Relaxed crystal structures

Sm5AgS8 (I-4), relaxed in r2SCAN:
{"group": "I-4", "cell": {"a": 8.461, "c": 8.53}, "sites": [["Ag", "2a", 0, 0, 0], ["Sm", "2c", 0, 0.5, 0.25], ["Sm", "8g", 0.1329, 0.2517, 0.6316], ["S", "8g", 0.0686, 0.3199, 0.9508], ["S", "8g", 0.0752, 0.1844, 0.3169]]}

AgCuHgI4 (I-4), relaxed in r2SCAN:
{"group": "I-4", "cell": {"a": 6.387, "c": 12.445}, "sites": [["Hg", "2a", 0, 0, 0], ["Ag", "2b", 0, 0, 0.5], ["Cu", "2c", 0, 0.5, 0.25], ["I", "8g", 0.245, 0.2557, 0.1389]]}

AgCuZnI4 (I-4), relaxed in r2SCAN:
{"group": "I-4", "cell": {"a": 6.261, "c": 12.08}, "sites": [["Zn", "2a", 0, 0, 0], ["Ag", "2b", 0, 0, 0.5], ["Cu", "2c", 0, 0.5, 0.25], ["I", "8g", 0.2333, 0.2375, 0.133]]}

AgCuZnBr4 (I-4), relaxed in r2SCAN:
{"group": "I-4", "cell": {"a": 5.921, "c": 11.037}, "sites": [["Zn", "2a", 0, 0, 0], ["Ag", "2b", 0, 0, 0.5], ["Cu", "2c", 0, 0.5, 0.25], ["Br", "8g", 0.2283, 0.2311, 0.1338]]}

Ag2ZnBr4 (I-4), relaxed in r2SCAN:
{"group": "I-4", "cell": {"a": 5.949, "c": 11.657}, "sites": [["Zn", "2a", 0, 0, 0], ["Ag", "2b", 0, 0, 0.5], ["Ag", "2c", 0, 0.5, 0.25], ["Br", "8g", 0.2492, 0.2087, 0.1251]]}

AgCuBeI4 (I-4), relaxed in r2SCAN:
{"group": "I-4", "cell": {"a": 6.16, "c": 11.63}, "sites": [["Be", "2a", 0, 0, 0], ["Ag", "2b", 0, 0, 0.5], ["Cu", "2c", 0, 0.5, 0.25], ["I", "8g", 0.2216, 0.2214, 0.1275]]}

AgInZrS4 (Imma), relaxed in PBEsol:
{"group": "Imma", "cell": {"a": 7.434, "b": 7.544, "c": 10.988}, "sites": [["Ag", "4e", 0, 0.25, 0.1222], ["In", "4b", 0, 0, 0.5], ["Zr", "4d", 0.25, 0.25, 0.75], ["S", "8h", 0, -0.018, 0.2515], ["S", "8i", 0.2637, 0.25, -0.0145]]}

AgSc4InS8 (F-43m), relaxed in PBEsol:
{"group": "F-43m", "cell": {"a": 10.624}, "sites": [["Ag", "4a", 0, 0, 0], ["In", "4c", 0.25, 0.25, 0.25], ["Sc", "16e", 0.6308, 0.6308, 0.6308], ["S", "16e", 0.3846, 0.3846, 0.3846], ["S", "16e", 0.8664, 0.8664, 0.8664]]}

AgSc4InS8 (F-43m), relaxed in r2SCAN:
{"group": "F-43m", "cell": {"a": 10.736}, "sites": [["Ag", "4a", 0, 0, 0], ["In", "4c", 0.25, 0.25, 0.25], ["Sc", "16e", 0.6307, 0.6307, 0.6307], ["S", "16e", 0.3839, 0.3839, 0.3839], ["S", "16e", 0.8655, 0.8655, 0.8655]]}

AgCuZnBr4 (Pc), relaxed in PBEsol:
{"group": "Pn", "cell": {"a": 8.245, "b": 6.881, "c": 6.586, "beta": 90}, "sites": [["Zn", "2a", 0, 0.8255, 0], ["Ag", "2a", 0.2468, 0.3255, 1.0023], ["Cu", "2a", 0.7525, 0.3177, 0.0023], ["Br", "2a", 0.2491, 0.6919, 0.8687], ["Br", "2a", 0.7541, 0.6576, 0.9054], ["Br", "2a", 0.9835, 0.1514, 0.8611], ["Br", "2a", 0.5156, 0.1577, 0.8661]]}

AgCuZnCl4 (Pc), relaxed in PBEsol:
{"group": "Pn", "cell": {"a": 7.947, "b": 6.568, "c": 6.275, "beta": 89.96}, "sites": [["Zn", "2a", 0, 0.8252, 0], ["Ag", "2a", 0.2443, 0.3215, 0.0012], ["Cu", "2a", 0.7524, 0.3152, 0.003], ["Cl", "2a", 0.2407, 0.6916, 0.866], ["Cl", "2a", 0.7638, 0.6528, 0.906], ["Cl", "2a", 0.9802, 0.1475, 0.8694], ["Cl", "2a", 0.5172, 0.1679, 0.8612]]}

AgCuZnCl4 (Pc), relaxed in r2SCAN:
{"group": "Pn", "cell": {"a": 8.072, "b": 6.65, "c": 6.351, "beta": 89.89}, "sites": [["Zn", "2a", 0, 0.8259, 0], ["Ag", "2a", 0.2433, 0.3194, 0.0013], ["Cu", "2a", 0.7529, 0.3131, 0.0048], ["Cl", "2a", 0.2386, 0.6938, 0.8673], ["Cl", "2a", 0.767, 0.6523, 0.9092], ["Cl", "2a", 0.9786, 0.1443, 0.868], ["Cl", "2a", 0.5184, 0.1682, 0.8583]]}

AgCuZnCl4 (Cmcm), relaxed in r2SCAN:
{"group": "Cmcm", "cell": {"a": 7.458, "b": 11.145, "c": 7.595}, "sites": [["Ag", "4a", 0, 0, 0], ["Zn", "4c", 0, 0.3582, 0.25], ["Cu", "4c", 0, 0.6466, 0.25], ["Cl", "8f", 0, 0.2459, 0.0029], ["Cl", "8g", 0.2312, 0.4969, 0.25]]}

AgCuZnCl4 (I-4), relaxed in r2SCAN:
{"group": "I-4", "cell": {"a": 5.723, "c": 10.17}, "sites": [["Zn", "2a", 0, 0, 0], ["Ag", "2b", 0, 0, 0.5], ["Cu", "2c", 0, 0.5, 0.25], ["Cl", "8g", 0.221, 0.2311, 0.1332]]}
